Relaxed structures: amorphous Zr85La15 oxide

A learned potential made each cell by melting and quenching, and DFT then relaxed it at 0 K.

A cell of the glass, with its volume free (La4O64Zr29), relaxed in r2SCAN+rVV10:
97
Lattice="10.9644 0 0 0 10.9644 0 0 0 10.9644" pbc="T T T"
Zr 4.083 3.646 0.132
Zr 8.26 4.592 0.127
Zr 2.763 6.78 0.257
O 7.63 9.574 0.321
O 1.685 0.016 0.454
O 8.391 6.599 0.459
O 4.369 5.556 0.741
O 4.767 10.243 0.652
O 7.157 0.967 0.937
Zr 10.822 2.568 0.964
O 8.85 2.837 0.974
Zr 10.488 6.912 1.028
O 2.462 8.628 1.078
O 2.199 3.361 1.255
O 1.326 6.141 1.703
Zr 6.36 10.204 1.794
O 4.733 2.918 1.852
Zr 6.716 2.531 2.076
O 7.385 4.555 2.139
Zr 1.21 10.085 2.212
O 10.885 0.926 2.31
O 10.905 8.475 2.265
La 5.708 6.145 2.696
O 10.789 3.767 2.75
O 9.621 6.181 2.803
O 6.271 8.428 2.804
Zr 1.831 4.541 2.854
O 5.777 0.786 3.033
O 3.528 5.661 3.354
Zr 8.963 4.489 3.635
O 2.489 10.667 3.583
O 8.248 2.361 3.668
O 7.966 10.647 3.682
Zr 9.727 0.725 3.946
La 3.653 1.606 3.963
O 5.827 2.83 4.286
O 1.961 3.11 4.387
O 10.915 10.164 4.404
La 10.685 7.596 4.513
O 7.219 5.319 4.623
O 1.327 5.594 4.791
Zr 6.471 8.704 4.85
Zr 6.781 1.035 4.919
O 5.093 7.255 4.895
Zr 3.219 6.535 5.22
O 8.445 8.266 5.174
O 10.461 2.226 5.327
O 2.053 8.148 5.255
O 5.626 10.461 5.323
O 9.851 5.111 5.427
Zr 0.728 3.909 5.799
Zr 6.113 4.143 5.784
O 4.087 4.579 5.847
La 1.627 10.276 6.114
O 8.472 0.378 6.154
O 3.306 0.936 6.351
O 7.981 3.567 6.744
O 5.899 2.135 6.8
O 10.637 8.825 6.868
Zr 8.656 9.264 6.949
O 6.612 8.58 6.988
Zr 9.489 1.931 7.176
O 1.934 3.994 7.443
Zr 9.101 5.35 7.396
O 3.649 6.708 7.357
O 0.065 0.75 7.679
O 10.427 3.719 7.687
O 5.853 4.827 7.759
Zr 3.796 4.693 7.888
O 0.073 6.05 7.871
Zr 4.465 0.96 8.021
O 8.887 7.388 8.152
Zr 5.022 8.015 8.194
O 4.423 9.912 8.431
Zr 6.701 3.075 8.677
Zr 0.105 7.961 8.756
O 8.534 2.075 8.942
O 8.422 9.899 8.857
O 4.458 3.01 9.023
O 1.37 9.551 8.973
O 8.164 4.738 9.086
O 6.268 1.045 9.203
Zr 0.784 4.596 9.284
O 2.931 0.808 9.372
Zr 0.839 0.622 9.56
O 6.228 7.361 9.565
O 2.792 4.921 9.793
O 3.629 7.91 9.825
O 0.784 2.669 10.014
Zr 8.005 8.07 10.029
Zr 8.09 0.468 10.186
O 0.988 6.654 10.162
Zr 3.255 9.877 10.423
O 10.081 8.306 10.461
O 10.1 0.737 10.682
O 6.391 3.567 10.778
O 10.381 4.724 10.948

A cell of the glass, with its volume free (La4O64Zr29), relaxed in r2SCAN+rVV10:
97
Lattice="10.7166 0 0 0 10.7166 0 0 0 10.7166" pbc="T T T"
Zr 4.367 2.897 0.128
O 0.976 0.646 0.183
Zr 0.641 4.089 0.159
O 8.316 2.328 0.376
Zr 7.347 4.109 0.614
O 9.468 4.939 0.625
O 4.349 4.968 0.739
O 8.745 7.326 0.987
O 3.936 1.123 1.157
O 1.551 5.576 1.237
Zr 1.555 7.807 1.412
O 0.058 9.282 1.447
Zr 7.361 0.765 1.549
O 5.981 2.767 1.603
Zr 1.934 1.26 1.813
O 0.433 2.951 1.838
O 2.529 9.639 1.755
O 6.834 5.682 1.88
Zr 6.836 7.887 1.859
O 5.161 8.873 2.19
O 7.863 9.567 2.216
O 3.174 3.125 2.405
Zr 9.325 6.052 2.462
Zr 3.183 5.217 2.61
O 3.094 7.296 2.672
O 8.592 4.153 2.946
O 0.208 7.212 2.994
O 8.75 1.25 3.128
O 6.179 0.674 3.297
Zr 4.662 2.037 3.371
O 0.675 0.94 3.469
Zr 3.714 9.115 3.545
La 9.871 9.706 3.541
Zr 10.089 2.749 3.59
O 3.21 0.514 3.667
O 7.892 6.972 3.723
O 4.816 5.381 3.848
Zr 6.711 4.899 3.889
O 2.2 5.388 4.345
O 6.23 3.034 4.351
Zr 7.499 1.459 4.879
O 0.779 3.037 4.992
O 9.917 5.563 4.957
Zr 0.929 6.761 4.994
O 2.15 8.481 4.959
O 5.063 8.789 5.104
Zr 1.88 1.356 5.227
O 3.676 2.557 5.168
O 8.937 2.708 5.377
O 8.247 10.35 5.432
O 9.974 8.19 5.501
O 6.891 5.442 5.84
Zr 8.462 6.793 5.874
O 0.556 10.591 6.031
O 5.981 0.997 6.26
O 3.334 0.202 6.395
La 3.972 5.651 6.375
Zr 6.218 9.663 6.437
O 1.365 5.905 6.813
O 7.712 8.357 6.939
La 10.519 3.976 7.002
Zr 2.22 9.359 6.951
Zr 4.347 1.966 7.059
Zr 9.621 9.672 7.061
O 1.995 2.311 7.242
O 5.202 3.757 7.163
O 3.19 7.723 7.516
O 8.814 5.838 7.66
O 0.535 8.471 7.82
O 7.997 0.091 8.05
Zr 6.893 4.644 7.989
O 8.274 3.101 8.092
O 5.576 6.235 8.12
O 5.532 9.576 8.309
O 10.479 0.332 8.535
Zr 1.761 6.818 8.748
O 3.188 5.368 8.885
O 2.244 10.168 8.959
Zr 1.744 1.467 9.071
O 3.944 1.673 9.092
Zr 8.948 1.605 9.244
O 0.243 5.385 9.207
O 9.034 8.485 9.151
O 10.711 2.754 9.295
Zr 7.22 9.484 9.469
O 5.976 3.646 9.775
O 7.464 5.563 9.848
Zr 9.279 6.498 9.754
Zr 4.696 6.29 9.933
Zr 10.607 9.659 10.204
O 0.514 7.631 10.304
O 3.133 7.568 10.397
La 4.101 9.837 10.545
O 2.286 2.894 10.591
O 6.121 7.962 10.569
O 8.794 10.608 10.607
O 6.267 0.101 10.703
